Relaxed structures from a DFT study of an adatom of H on the Se face on free-standing monolayer WSSe (Janus 2H)

They can include metastable forms and reference structures, such as a clean host or a free molecule. Learned potentials proposed many of the starting structures, and made any amorphous part.

A slab (HS36Se36W36, charge -1), relaxed in HSE06:
109
Lattice="19.3317 0 0 -9.6658 16.7417 0 0 0 19" pbc="T T F"
H 9.666 14.437 7.256
Se 9.666 13.133 8.263
Se -8.047 15.831 8.433
Se 8.047 15.831 8.433
Se 0 1.877 8.454
Se 3.226 1.866 8.469
Se 6.446 1.864 8.481
Se 9.666 1.864 8.484
Se 12.886 1.864 8.481
Se 16.106 1.866 8.469
Se -1.614 4.657 8.475
Se 1.614 4.657 8.475
Se 4.838 4.656 8.483
Se 8.058 4.656 8.492
Se 11.274 4.655 8.492
Se 14.494 4.656 8.483
Se -3.228 7.443 8.482
Se 0 7.442 8.477
Se 3.228 7.443 8.482
Se 6.455 7.449 8.494
Se 9.666 7.447 8.51
Se 12.877 7.449 8.494
Se -4.847 10.226 8.484
Se -1.613 10.228 8.473
Se 1.613 10.228 8.474
Se 4.847 10.226 8.485
Se 8.098 10.252 8.518
Se 11.234 10.252 8.518
Se -6.434 13.002 8.451
Se -3.223 13.017 8.47
Se 0 13.021 8.473
Se 3.223 13.017 8.47
Se 6.435 13.002 8.451
Se -4.834 15.817 8.465
Se -1.611 15.813 8.475
Se 1.611 15.813 8.475
Se 4.834 15.816 8.465
W 0 0.003 10.127
W 8.092 13.948 10.092
W 11.24 13.948 10.091
W 3.221 0.003 10.161
W 6.441 -0.002 10.167
W 16.111 0.003 10.161
W -1.61 2.791 10.16
W 1.61 2.791 10.16
W 4.831 2.791 10.171
W 8.054 2.789 10.178
W 11.278 2.789 10.178
W 14.501 2.791 10.171
W -3.221 5.582 10.173
W 0 5.582 10.168
W 3.222 5.582 10.173
W 6.443 5.582 10.183
W 9.666 5.578 10.191
W 12.889 5.582 10.183
W -4.833 8.37 10.181
W -1.611 8.371 10.17
W 1.611 8.371 10.17
W 4.833 8.37 10.181
W 8.051 8.371 10.202
W 11.28 8.371 10.202
W -3.223 11.159 10.166
W 0 11.16 10.165
W 3.223 11.159 10.166
W 6.455 11.154 10.179
W 12.877 11.155 10.179
W -1.613 13.95 10.164
W 1.613 13.95 10.165
W -4.839 13.955 10.152
W 4.839 13.955 10.153
W 0 16.74 10.17
W 3.225 16.74 10.167
W 9.666 11.149 10.278
S 0 1.847 11.677
S 3.215 1.857 11.691
S 6.439 1.855 11.697
S 9.666 1.855 11.701
S 12.893 1.855 11.697
S 16.117 1.857 11.691
S -1.608 4.646 11.693
S 1.608 4.646 11.693
S 4.828 4.647 11.702
S 8.051 4.645 11.71
S 11.281 4.645 11.71
S 14.504 4.647 11.702
S -3.217 7.441 11.701
S 0 7.441 11.696
S 3.217 7.441 11.702
S 6.434 7.436 11.716
S 9.666 7.435 11.722
S 12.897 7.436 11.716
S -4.831 10.237 11.699
S -1.61 10.233 11.693
S 1.611 10.233 11.693
S 4.831 10.237 11.699
S 8.027 10.221 11.744
S 11.305 10.221 11.744
S -6.47 13.039 11.661
S -3.233 13.023 11.684
S 0 13.021 11.69
S 3.233 13.023 11.684
S 6.47 13.039 11.661
S 9.666 13.058 11.681
S -8.07 15.791 11.653
S -4.841 15.806 11.686
S -1.614 15.808 11.692
S 1.614 15.808 11.693
S 4.841 15.806 11.686
S 8.07 15.791 11.653

A slab (HS36Se36W36, charge -2, net moment 3 μB), relaxed in r2SCAN+rVV10:
109
Lattice="19.4011 0 0 -9.7005 16.8018 0 0 0 19" pbc="T T F"
Se 0.001 1.866 5.956
Se 3.235 1.866 5.955
Se 6.468 1.867 5.955
Se 9.702 1.867 5.955
Se 12.936 1.866 5.955
Se 16.169 1.866 5.956
Se -1.615 4.667 5.955
Se 1.618 4.667 5.955
Se 4.852 4.667 5.955
Se 8.085 4.667 5.954
Se 11.319 4.667 5.955
Se 14.552 4.667 5.955
Se -3.232 7.467 5.955
Se 0.002 7.467 5.955
Se 3.235 7.467 5.955
Se 6.469 7.467 5.955
Se 9.702 7.467 5.955
Se 12.936 7.467 5.955
Se -4.849 10.268 5.955
Se -1.615 10.268 5.954
Se 1.618 10.268 5.955
Se 4.852 10.268 5.955
Se 8.085 10.268 5.955
Se 11.319 10.268 5.955
Se -6.466 13.068 5.955
Se -3.232 13.068 5.955
Se 0.002 13.068 5.955
Se 3.235 13.068 5.955
Se 6.469 13.068 5.956
Se 9.702 13.068 5.956
Se -8.083 15.868 5.956
Se -4.849 15.868 5.955
Se -1.615 15.868 5.955
Se 1.619 15.868 5.955
Se 4.852 15.868 5.956
Se 8.085 15.868 5.957
W 3.235 0 7.649
W 6.469 0 7.648
W 9.702 0 7.648
W 12.936 0 7.649
W -1.615 2.8 7.65
W 1.618 2.8 7.649
W 4.852 2.8 7.649
W 8.085 2.8 7.648
W 11.319 2.8 7.648
W 14.552 2.8 7.649
W -3.232 5.601 7.649
W 0.002 5.6 7.649
W 3.235 5.6 7.648
W 6.469 5.6 7.648
W 9.702 5.6 7.648
W 12.936 5.6 7.648
W -4.849 8.401 7.648
W -1.615 8.401 7.648
W 1.618 8.401 7.648
W 4.852 8.401 7.648
W 8.085 8.401 7.649
W 11.319 8.401 7.648
W -6.465 11.201 7.649
W -3.232 11.201 7.648
W 0.002 11.201 7.648
W 3.235 11.201 7.649
W 6.469 11.201 7.649
W 9.702 11.201 7.649
W -8.082 14.001 7.65
W -4.849 14.001 7.649
W -1.615 14.001 7.648
W 1.618 14.001 7.649
W 4.852 14.001 7.65
W 0.002 0 7.65
W 16.169 0 7.65
W 8.085 14.001 7.651
S 0.002 1.867 9.172
S 3.235 1.867 9.171
S 6.469 1.867 9.171
S 9.702 1.867 9.171
S 12.935 1.867 9.171
S 16.169 1.867 9.172
S -1.615 4.667 9.171
S 1.618 4.667 9.171
S 4.852 4.667 9.171
S 8.085 4.667 9.171
S 11.319 4.667 9.171
S 14.552 4.667 9.171
S -3.232 7.467 9.171
S 0.002 7.467 9.171
S 3.235 7.467 9.171
S 6.469 7.467 9.171
S 9.702 7.467 9.171
S 12.936 7.467 9.171
S -4.848 10.267 9.171
S -1.615 10.268 9.17
S 1.618 10.267 9.171
S 4.852 10.267 9.171
S 8.085 10.267 9.171
S 11.319 10.267 9.171
S -6.465 13.068 9.171
S -3.232 13.068 9.171
S 0.001 13.068 9.171
S 3.235 13.068 9.171
S 6.468 13.068 9.172
S 9.702 13.068 9.172
S -8.082 15.868 9.172
S -4.848 15.868 9.171
S -1.615 15.868 9.171
S 1.618 15.868 9.171
S 4.851 15.868 9.172
S 8.085 15.868 9.173
H 8.477 15.384 13.046

A slab (HS36Se36W36, charge -2, net moment 1 μB), relaxed in r2SCAN+rVV10:
109
Lattice="19.4011 0 0 -9.7005 16.8018 0 0 0 19" pbc="T T F"
Se 0.001 1.867 5.977
Se 3.235 1.867 5.977
Se 6.468 1.867 5.976
Se 9.702 1.867 5.976
Se 12.936 1.867 5.977
Se 16.169 1.867 5.977
Se -1.615 4.667 5.977
Se 1.618 4.667 5.976
Se 4.852 4.667 5.976
Se 8.085 4.667 5.976
Se 11.319 4.667 5.976
Se 14.552 4.667 5.976
Se -3.232 7.467 5.976
Se 0.001 7.467 5.976
Se 3.235 7.467 5.976
Se 6.469 7.468 5.976
Se 9.702 7.468 5.976
Se 12.935 7.467 5.976
Se -4.849 10.268 5.976
Se -1.615 10.268 5.976
Se 1.618 10.268 5.976
Se 4.852 10.268 5.977
Se 8.085 10.268 5.977
Se 11.319 10.268 5.977
Se -6.466 13.068 5.977
Se -3.232 13.068 5.976
Se 0.002 13.068 5.976
Se 3.235 13.068 5.977
Se 6.469 13.068 5.977
Se 9.702 13.068 5.977
Se -8.083 15.868 5.977
Se -4.849 15.868 5.977
Se -1.615 15.868 5.976
Se 1.618 15.868 5.976
Se 4.852 15.868 5.977
Se 8.085 15.868 5.977
W 0.001 0 7.671
W 3.235 0 7.67
W 6.468 0 7.67
W 9.702 0 7.67
W 12.935 0 7.67
W 16.169 0 7.671
W -1.615 2.8 7.67
W 1.618 2.8 7.67
W 4.852 2.8 7.67
W 8.085 2.8 7.67
W 11.319 2.8 7.67
W 14.552 2.8 7.67
W -3.232 5.601 7.67
W 0.002 5.601 7.67
W 3.235 5.601 7.67
W 6.469 5.601 7.67
W 9.702 5.601 7.67
W 12.936 5.601 7.67
W -4.849 8.401 7.67
W -1.615 8.401 7.67
W 1.618 8.401 7.67
W 4.852 8.401 7.67
W 8.085 8.401 7.67
W 11.319 8.401 7.67
W -6.466 11.201 7.67
W -3.232 11.201 7.67
W 0.001 11.201 7.67
W 3.235 11.201 7.67
W 6.468 11.201 7.67
W 9.702 11.201 7.67
W -8.082 14.001 7.67
W -4.849 14.002 7.67
W -1.615 14.001 7.67
W 1.618 14.002 7.67
W 4.852 14.001 7.67
W 8.085 14.002 7.671
S 0.001 1.867 9.192
S 3.235 1.867 9.192
S 6.469 1.867 9.191
S 9.702 1.867 9.191
S 12.935 1.867 9.191
S 16.169 1.867 9.192
S -1.615 4.667 9.191
S 1.618 4.667 9.191
S 4.852 4.667 9.191
S 8.085 4.667 9.191
S 11.319 4.667 9.191
S 14.552 4.667 9.191
S -3.232 7.468 9.191
S 0.001 7.467 9.191
S 3.235 7.467 9.191
S 6.468 7.467 9.191
S 9.702 7.467 9.191
S 12.936 7.467 9.191
S -4.849 10.268 9.191
S -1.615 10.268 9.191
S 1.618 10.268 9.191
S 4.852 10.268 9.191
S 8.085 10.268 9.192
S 11.319 10.268 9.192
S -6.465 13.068 9.192
S -3.232 13.068 9.191
S 0.001 13.068 9.191
S 3.235 13.068 9.192
S 6.468 13.068 9.192
S 9.702 13.068 9.192
S -8.082 15.868 9.192
S -4.849 15.868 9.191
S -1.615 15.868 9.191
S 1.618 15.868 9.191
S 4.852 15.868 9.192
S 8.085 15.868 9.193
H 8.46 15.386 13.024

A slab (HS36Se36W36, charge -2, net moment 1 μB), relaxed in r2SCAN+rVV10:
109
Lattice="19.4011 0 0 -9.7005 16.8018 0 0 0 19" pbc="T T F"
H 9.695 14.487 7.241
Se 9.7 13.158 8.294
Se -8.077 15.884 8.446
Se 8.078 15.884 8.446
Se 0 1.882 8.47
Se 3.237 1.87 8.483
Se 6.47 1.871 8.498
Se 9.701 1.87 8.497
Se 12.932 1.871 8.498
Se 16.164 1.87 8.483
Se -1.62 4.672 8.491
Se 1.62 4.672 8.491
Se 4.856 4.672 8.499
Se 8.087 4.673 8.505
Se 11.314 4.673 8.505
Se 14.545 4.672 8.499
Se -3.239 7.47 8.498
Se 0 7.468 8.489
Se 3.239 7.47 8.498
Se 6.478 7.475 8.506
Se 9.701 7.475 8.524
Se 12.923 7.475 8.505
Se -4.864 10.265 8.499
Se -1.619 10.266 8.487
Se 1.619 10.266 8.487
Se 4.865 10.265 8.498
Se 8.123 10.286 8.523
Se 11.279 10.286 8.523
Se -6.462 13.053 8.468
Se -3.236 13.064 8.482
Se 0 13.068 8.488
Se 3.236 13.064 8.482
Se 6.463 13.053 8.468
Se -4.853 15.873 8.482
Se -1.617 15.869 8.491
Se 1.618 15.869 8.491
Se 4.854 15.873 8.482
W 8.133 13.996 10.113
W 11.268 13.995 10.112
W -9.7 16.799 10.145
W 3.231 0.003 10.181
W 9.701 0 10.188
W 16.171 0.003 10.181
W 1.62 2.798 10.177
W 4.843 2.8 10.19
W 8.088 2.802 10.195
W 11.313 2.802 10.195
W 14.558 2.8 10.19
W 17.781 2.798 10.177
W -3.234 5.601 10.19
W 0 5.603 10.186
W 3.234 5.601 10.19
W 6.469 5.604 10.199
W 9.701 5.597 10.208
W 12.933 5.604 10.199
W -1.613 8.402 10.186
W 1.613 8.402 10.186
W 4.856 8.401 10.198
W 8.077 8.406 10.215
W 11.324 8.406 10.215
W 14.546 8.401 10.198
W -3.234 11.202 10.182
W 0 11.198 10.183
W 3.235 11.202 10.182
W 6.484 11.193 10.193
W 12.917 11.192 10.193
W -4.851 14.004 10.172
W -1.623 13.998 10.181
W 1.624 13.998 10.181
W 4.852 14.004 10.172
W -3.238 16.798 10.185
W 3.238 16.798 10.185
W 9.701 11.196 10.28
S 0 1.853 11.693
S 3.225 1.862 11.712
S 6.464 1.862 11.714
S 9.701 1.862 11.721
S 12.938 1.862 11.714
S 16.176 1.862 11.712
S -1.614 4.662 11.711
S 1.615 4.662 11.711
S 4.846 4.666 11.719
S 8.08 4.663 11.729
S 11.321 4.663 11.728
S 14.555 4.666 11.719
S -3.228 7.469 11.717
S 0 7.468 11.715
S 3.229 7.469 11.718
S 6.461 7.464 11.734
S 9.701 7.466 11.736
S 12.941 7.464 11.734
S -4.851 10.276 11.715
S -1.617 10.27 11.711
S 1.618 10.27 11.71
S 4.851 10.277 11.715
S -6.495 13.085 11.678
S -3.243 13.068 11.705
S 0 13.068 11.706
S 3.244 13.068 11.705
S 6.495 13.085 11.678
S 9.701 13.096 11.709
S -8.098 15.847 11.675
S 8.098 15.847 11.675
S -4.859 15.862 11.706
S -1.62 15.863 11.71
S 1.62 15.863 11.71
S 4.859 15.862 11.706
S 8.065 10.262 11.758
S 11.337 10.262 11.759

A slab (HS36Se36W36, charge +1), relaxed in HSE06:
109
Lattice="19.3317 0 0 -9.6658 16.7417 0 0 0 19" pbc="T T F"
H 8.055 15.811 7.224
Se 0.024 1.883 8.538
Se 3.244 1.86 8.549
Se 12.888 1.86 8.549
Se 16.108 1.882 8.539
Se 1.628 4.656 8.549
Se 14.504 4.656 8.549
Se 4.837 10.213 8.549
Se 8.066 10.212 8.549
Se 11.296 10.214 8.549
Se 6.436 12.99 8.538
Se 9.696 12.99 8.538
Se -8.013 15.801 8.538
Se -4.808 15.804 8.549
Se 1.609 15.804 8.549
Se 4.813 15.802 8.539
Se 6.459 1.855 8.551
Se 9.673 1.855 8.551
Se 4.848 4.647 8.551
Se 8.066 4.644 8.552
Se 11.285 4.647 8.551
Se -1.6 4.652 8.553
Se -3.21 7.437 8.553
Se 0.011 7.437 8.553
Se 3.233 7.435 8.552
Se 6.455 7.43 8.551
Se 9.678 7.43 8.551
Se 12.9 7.435 8.553
Se -4.819 10.223 8.553
Se -1.6 10.225 8.555
Se 1.619 10.223 8.553
Se -6.426 13.011 8.553
Se -3.208 13.013 8.553
Se 0.009 13.013 8.553
Se 3.227 13.011 8.553
Se -1.6 15.804 8.553
Se 8.066 15.805 8.697
W 0.073 0.03 10.238
W 16.059 0.029 10.239
W -1.6 2.78 10.241
W 1.627 2.794 10.241
W 4.85 2.787 10.245
W 8.066 2.785 10.247
W 11.283 2.787 10.245
W 14.505 2.794 10.241
W -3.214 5.576 10.246
W 0.015 5.576 10.246
W 3.237 5.576 10.247
W 6.456 5.574 10.247
W 9.676 5.574 10.247
W 12.895 5.576 10.247
W -4.822 8.364 10.248
W -1.6 8.364 10.249
W 1.622 8.364 10.248
W 4.845 8.36 10.247
W 8.066 8.358 10.245
W 11.288 8.361 10.247
W 6.449 11.145 10.241
W 9.684 11.146 10.24
W -6.433 11.151 10.246
W -3.211 11.155 10.249
W 0.012 11.155 10.249
W 3.233 11.15 10.246
W -8.047 13.947 10.241
W -4.818 13.947 10.246
W -1.6 13.945 10.248
W 1.619 13.947 10.246
W 4.847 13.947 10.241
W 8.066 13.873 10.238
W -6.421 16.734 10.24
W -3.208 16.738 10.247
W 0.008 16.738 10.247
W 3.222 16.734 10.241
S 8.067 15.805 11.707
S 0.023 1.866 11.775
S 3.238 1.856 11.767
S 6.457 1.856 11.774
S 9.675 1.856 11.775
S 12.895 1.856 11.768
S 16.11 1.866 11.775
S -1.6 4.642 11.768
S 1.627 4.647 11.773
S 4.847 4.644 11.774
S 8.066 4.644 11.774
S 11.286 4.645 11.775
S 14.506 4.648 11.773
S -3.211 7.434 11.775
S 0.012 7.434 11.775
S 3.234 7.434 11.774
S 6.456 7.432 11.774
S 9.676 7.432 11.774
S 12.898 7.434 11.775
S -4.823 10.224 11.775
S -1.6 10.225 11.776
S 1.623 10.224 11.775
S 4.844 10.219 11.773
S 8.066 10.22 11.767
S 11.289 10.219 11.773
S -6.435 13.016 11.768
S -3.211 13.016 11.775
S 0.011 13.016 11.775
S 3.236 13.016 11.768
S 6.451 12.999 11.775
S 9.681 12.999 11.774
S -8.028 15.809 11.774
S -4.817 15.807 11.773
S -1.6 15.806 11.775
S 1.617 15.807 11.773
S 4.828 15.809 11.775

A slab (HS36Se36W36, net moment 1 μB), relaxed in HSE06:
109
Lattice="19.3317 0 0 -9.6658 16.7417 0 0 0 19" pbc="T T F"
H -0.002 0.002 7.832
Se 3.246 1.874 7.908
Se 6.456 1.862 7.939
Se 9.665 1.859 7.944
Se 12.874 1.862 7.938
Se 16.084 1.874 7.907
Se 0 1.995 7.886
Se -1.622 4.684 7.927
Se 1.62 4.684 7.927
Se 4.841 4.66 7.939
Se 8.057 4.651 7.944
Se 11.273 4.651 7.944
Se 14.489 4.66 7.938
Se -3.225 7.449 7.944
Se 3.223 7.449 7.944
Se 6.443 7.44 7.944
Se 9.665 7.437 7.944
Se 12.887 7.44 7.944
Se -0.001 7.456 7.941
Se -4.827 10.224 7.944
Se -1.61 10.232 7.946
Se 1.608 10.232 7.946
Se 4.825 10.224 7.943
Se 8.049 10.218 7.938
Se 11.28 10.218 7.938
Se -6.42 12.995 7.927
Se -3.209 13.013 7.941
Se -0.001 13.018 7.946
Se 3.207 13.013 7.94
Se 6.418 12.995 7.927
Se 9.665 12.992 7.907
Se -7.939 15.744 7.887
Se 7.937 15.743 7.886
Se -4.8 15.803 7.927
Se -1.603 15.808 7.944
Se 1.601 15.808 7.943
Se 4.798 15.803 7.927
W -0.002 0 9.53
W 3.252 0.018 9.602
W 6.452 -0.001 9.632
W 9.665 0.001 9.64
W 12.878 -0.001 9.631
W 16.078 0.017 9.601
W 1.641 2.808 9.602
W 4.835 2.792 9.624
W 8.058 2.792 9.637
W 11.272 2.792 9.636
W 14.494 2.791 9.623
W 17.689 2.807 9.602
W -3.227 5.588 9.631
W -0.001 5.593 9.626
W 3.225 5.588 9.632
W 6.447 5.582 9.637
W 9.665 5.58 9.639
W 12.883 5.582 9.636
W -1.612 8.374 9.639
W 1.61 8.374 9.639
W 4.833 8.37 9.64
W 8.054 8.365 9.636
W 11.276 8.365 9.636
W 14.496 8.369 9.64
W -6.44 11.153 9.631
W -3.22 11.159 9.639
W -0.001 11.161 9.642
W 3.218 11.159 9.639
W 6.438 11.153 9.631
W 9.665 11.156 9.623
W -4.822 13.944 9.627
W -1.609 13.949 9.639
W 1.607 13.949 9.639
W 4.82 13.944 9.626
W 8.054 13.915 9.601
W 11.275 13.915 9.602
S -0.001 1.854 11.084
S 3.223 1.861 11.14
S 16.107 1.861 11.14
S -1.613 4.648 11.145
S 1.611 4.649 11.145
S -6.447 13.02 11.145
S 6.445 13.02 11.144
S 9.664 13.018 11.14
S -8.062 15.814 11.084
S -4.835 15.813 11.145
S 4.833 15.813 11.144
S 8.059 15.814 11.083
S 6.443 1.861 11.156
S 9.665 1.861 11.165
S 12.887 1.861 11.155
S 4.833 4.649 11.156
S 11.276 4.65 11.164
S 14.497 4.649 11.155
S 8.054 4.65 11.164
S -3.223 7.441 11.164
S -0.001 7.442 11.163
S 3.221 7.441 11.164
S 6.444 7.439 11.165
S 9.665 7.44 11.164
S 12.885 7.439 11.165
S -4.834 10.23 11.164
S -1.612 10.231 11.168
S 1.61 10.231 11.167
S 4.832 10.23 11.164
S 8.055 10.23 11.155
S 11.275 10.23 11.155
S -3.222 13.02 11.163
S -0.001 13.021 11.167
S 3.22 13.02 11.163
S -1.611 15.811 11.164
S 1.61 15.811 11.164

A slab (HS36Se36W36, charge +1), relaxed in rev-vdW-DF2:
109
Lattice="19.4273 0 0 -9.7137 16.8245 0 0 0 19" pbc="T T F"
H 9.617 16.821 7.801
Se 3.257 1.879 7.91
Se 6.486 1.873 7.932
Se 9.713 1.871 7.938
Se 12.939 1.873 7.93
Se 16.17 1.882 7.906
Se 0.002 1.993 7.881
Se -1.631 4.703 7.92
Se 1.631 4.703 7.922
Se 4.865 4.681 7.932
Se 8.097 4.675 7.938
Se 11.329 4.676 7.937
Se 14.561 4.682 7.93
Se -3.241 7.485 7.936
Se 0 7.488 7.936
Se 3.241 7.484 7.937
Se 6.477 7.477 7.938
Se 9.713 7.474 7.937
Se 12.95 7.477 7.937
Se -4.852 10.276 7.937
Se -1.618 10.283 7.941
Se 1.617 10.282 7.941
Se 4.852 10.275 7.937
Se 8.092 10.27 7.931
Se 11.336 10.27 7.931
Se -6.456 13.063 7.922
Se -3.229 13.081 7.936
Se 0 13.084 7.941
Se 3.228 13.08 7.935
Se 6.455 13.059 7.92
Se 9.716 13.064 7.908
Se -7.998 15.836 7.889
Se 7.976 15.82 7.872
Se -4.827 15.885 7.923
Se -1.612 15.889 7.937
Se 1.61 15.889 7.937
Se 4.822 15.885 7.919
W 3.252 0.005 9.625
W 6.482 0.004 9.649
W 12.944 0.004 9.648
W 16.174 0.006 9.62
W 19.424 0 9.573
W 1.63 2.814 9.624
W 4.86 2.806 9.642
W 14.566 2.806 9.639
W 17.797 2.814 9.621
W 0 5.611 9.643
W 3.244 5.612 9.649
W 16.182 5.612 9.648
W 6.476 11.208 9.648
W 9.713 11.212 9.64
W 12.952 11.209 9.648
W -4.854 14.019 9.644
W 4.854 14.019 9.642
W 8.092 14.005 9.621
W 11.336 14.006 9.624
W 9.713 0.003 9.655
W 8.096 2.807 9.654
W 11.33 2.807 9.653
W 6.479 5.609 9.654
W 9.713 5.608 9.655
W 12.948 5.609 9.653
W -1.62 8.412 9.655
W 1.62 8.412 9.655
W 4.859 8.411 9.656
W 8.096 8.409 9.653
W 11.331 8.409 9.653
W 14.568 8.411 9.655
W -3.238 11.215 9.655
W 0 11.216 9.658
W 3.238 11.215 9.655
W -1.618 14.021 9.656
W 1.618 14.022 9.655
S -0.001 1.861 11.137
S -8.104 15.895 11.138
S 8.099 15.893 11.136
S 3.234 1.867 11.173
S 6.474 1.872 11.192
S 9.714 1.872 11.197
S 12.953 1.873 11.19
S 16.193 1.867 11.169
S -1.622 4.668 11.179
S 1.621 4.668 11.18
S 4.858 4.671 11.192
S 8.095 4.674 11.198
S 11.332 4.674 11.197
S 14.568 4.67 11.189
S -3.24 7.475 11.196
S 0 7.473 11.193
S 3.24 7.476 11.197
S 6.478 7.476 11.198
S 9.714 7.477 11.197
S 12.949 7.476 11.197
S -4.86 10.281 11.196
S -1.62 10.281 11.199
S 1.62 10.281 11.199
S 4.86 10.281 11.196
S 8.098 10.282 11.19
S 11.329 10.282 11.19
S -6.481 13.086 11.18
S -3.242 13.088 11.194
S 0 13.087 11.199
S 3.243 13.089 11.192
S 6.482 13.087 11.179
S 9.713 13.09 11.171
S -4.86 15.893 11.181
S -1.619 15.892 11.197
S 1.62 15.893 11.196
S 4.86 15.895 11.179

A slab (HS36Se36W36, net moment 1 μB), relaxed in rev-vdW-DF2:
109
Lattice="19.4273 0 0 -9.7137 16.8245 0 0 0 19" pbc="T T F"
H 9.227 15.236 7.265
Se 8.145 15.86 8.306
Se -0.003 1.885 8.421
Se 3.246 1.87 8.439
Se 1.619 4.677 8.441
Se 4.859 4.674 8.447
Se -0.002 7.478 8.445
Se 3.238 7.478 8.445
Se 6.477 7.475 8.447
Se -4.854 10.278 8.449
Se -1.618 10.281 8.45
Se 1.617 10.283 8.446
Se 4.853 10.28 8.441
Se 8.098 10.275 8.439
Se 11.338 10.273 8.445
Se -6.465 13.079 8.434
Se -3.233 13.085 8.449
Se 6.461 13.08 8.422
Se 9.726 13.062 8.423
Se -8.068 15.891 8.423
Se -4.847 15.89 8.445
Se 6.481 1.87 8.453
Se 9.716 1.871 8.461
Se 12.949 1.871 8.47
Se 16.179 1.853 8.47
Se -1.627 4.669 8.451
Se 8.097 4.672 8.455
Se 11.333 4.671 8.461
Se 14.567 4.67 8.46
Se -3.239 7.474 8.453
Se 9.716 7.473 8.453
Se 12.952 7.473 8.455
Se 0.002 13.088 8.453
Se 3.238 13.094 8.451
Se -1.615 15.891 8.455
Se 1.621 15.895 8.46
Se 4.865 15.907 8.47
W 1.619 2.8 10.148
W 6.479 11.219 10.148
W -8.093 14.019 10.137
W 8.099 14.03 10.107
W 9.708 16.816 10.107
W 3.244 0.002 10.157
W 6.476 0 10.167
W 9.713 0 10.175
W 12.946 -0.001 10.183
W 16.162 0.016 10.225
W 4.856 2.805 10.162
W 8.094 2.805 10.172
W 11.329 2.806 10.18
W 14.568 2.81 10.183
W 17.807 2.793 10.16
W 0 5.607 10.159
W 3.238 5.607 10.159
W 6.475 5.609 10.165
W 9.713 5.609 10.172
W 12.951 5.609 10.175
W 16.187 5.607 10.17
W -4.856 8.412 10.168
W -1.618 8.411 10.164
W 1.619 8.412 10.16
W 4.857 8.413 10.159
W 8.094 8.412 10.162
W 11.333 8.412 10.167
W -6.476 11.217 10.159
W -3.237 11.216 10.165
W 0.001 11.216 10.164
W 3.239 11.217 10.159
W 9.715 11.21 10.157
W -4.857 14.02 10.159
W -1.618 14.02 10.168
W 1.619 14.023 10.17
W 4.866 14.027 10.16
S 0.004 1.848 11.679
S 3.232 1.869 11.698
S 6.471 1.87 11.709
S 9.708 1.87 11.718
S 12.947 1.872 11.723
S 16.189 1.886 11.735
S -1.614 4.666 11.702
S 1.617 4.666 11.695
S 4.853 4.674 11.704
S 8.091 4.676 11.711
S 11.33 4.678 11.718
S 14.57 4.681 11.719
S -3.235 7.478 11.709
S 0.002 7.475 11.702
S 3.238 7.477 11.7
S 6.474 7.48 11.704
S 9.711 7.482 11.709
S 12.951 7.482 11.712
S -4.859 10.285 11.705
S -1.618 10.281 11.706
S 1.622 10.281 11.702
S 4.862 10.287 11.696
S 8.093 10.287 11.698
S 11.332 10.286 11.704
S -6.484 13.091 11.694
S -3.242 13.086 11.705
S 0.001 13.083 11.709
S 3.247 13.085 11.702
S 6.497 13.093 11.679
S 9.704 13.099 11.675
S -8.111 15.891 11.674
S -4.861 15.888 11.704
S -1.623 15.888 11.712
S 1.612 15.886 11.719
S 4.842 15.882 11.735
S 8.108 15.882 11.669

A slab (HS36Se36W36, charge -1), relaxed in rev-vdW-DF2:
109
Lattice="19.4273 0 0 -9.7137 16.8245 0 0 0 19" pbc="T T F"
H 9.713 14.564 7.233
Se 9.713 13.17 8.312
Se -8.093 15.899 8.429
Se 8.092 15.899 8.43
Se 0 1.882 8.454
Se 3.24 1.87 8.47
Se 6.477 1.872 8.482
Se 9.714 1.872 8.484
Se 12.951 1.871 8.482
Se 16.187 1.87 8.47
Se -1.621 4.677 8.474
Se 1.621 4.677 8.474
Se 4.861 4.676 8.482
Se 8.097 4.677 8.489
Se 11.33 4.677 8.489
Se 14.567 4.676 8.482
Se -3.243 7.479 8.48
Se 0 7.479 8.475
Se 3.243 7.479 8.48
Se 6.484 7.484 8.49
Se 9.714 7.483 8.503
Se 12.943 7.484 8.49
Se -4.869 10.279 8.482
Se -1.62 10.279 8.472
Se 1.62 10.279 8.472
Se 4.869 10.279 8.482
Se 8.128 10.298 8.505
Se 11.299 10.298 8.505
Se -6.469 13.072 8.451
Se -3.239 13.083 8.471
Se 0 13.086 8.474
Se 3.239 13.083 8.471
Se 6.469 13.072 8.452
Se -4.861 15.895 8.469
Se -1.62 15.891 8.476
Se 1.62 15.891 8.476
Se 4.861 15.895 8.469
W 8.128 14.017 10.124
W 11.299 14.016 10.124
W 9.714 16.821 10.148
W 3.234 0.002 10.19
W 16.193 0.002 10.19
W -1.619 2.803 10.182
W 1.619 2.803 10.182
W 4.853 2.805 10.193
W 8.094 2.804 10.199
W 11.334 2.803 10.199
W 14.574 2.804 10.193
W -3.237 5.609 10.193
W 0 5.609 10.188
W 3.237 5.609 10.193
W 6.475 5.61 10.201
W 9.714 5.607 10.208
W 12.953 5.61 10.201
W -4.857 8.412 10.199
W -1.619 8.412 10.19
W 1.619 8.412 10.19
W 4.857 8.412 10.199
W 8.091 8.414 10.216
W 11.336 8.414 10.216
W -3.238 11.213 10.187
W 0 11.215 10.186
W 3.238 11.214 10.187
W 6.488 11.212 10.196
W 12.94 11.212 10.196
W -4.863 14.024 10.177
W -1.621 14.019 10.187
W 1.621 14.018 10.187
W 4.863 14.024 10.177
W -3.241 16.822 10.191
W 0 16.823 10.193
W 3.241 16.822 10.191
W 9.714 11.213 10.27
S 0 1.854 11.712
S 3.231 1.867 11.73
S 6.471 1.865 11.734
S 9.714 1.865 11.737
S 12.956 1.865 11.734
S 16.197 1.867 11.73
S -1.616 4.669 11.728
S 1.616 4.669 11.728
S 4.852 4.671 11.737
S 8.091 4.67 11.744
S 11.336 4.67 11.744
S 14.576 4.671 11.737
S -3.234 7.478 11.736
S 0 7.477 11.731
S 3.234 7.478 11.736
S 6.468 7.475 11.748
S 12.959 7.475 11.748
S -4.857 10.289 11.733
S -1.618 10.283 11.729
S 1.618 10.283 11.73
S 4.857 10.289 11.733
S -6.498 13.101 11.703
S -3.248 13.086 11.722
S 0 13.084 11.727
S 3.248 13.086 11.722
S 6.498 13.1 11.703
S 9.714 13.116 11.723
S -8.11 15.871 11.698
S -4.864 15.884 11.726
S -1.622 15.886 11.731
S 1.622 15.886 11.731
S 4.864 15.884 11.726
S 8.11 15.871 11.698
S 9.714 7.475 11.752
S 8.077 10.277 11.767
S 11.35 10.277 11.767
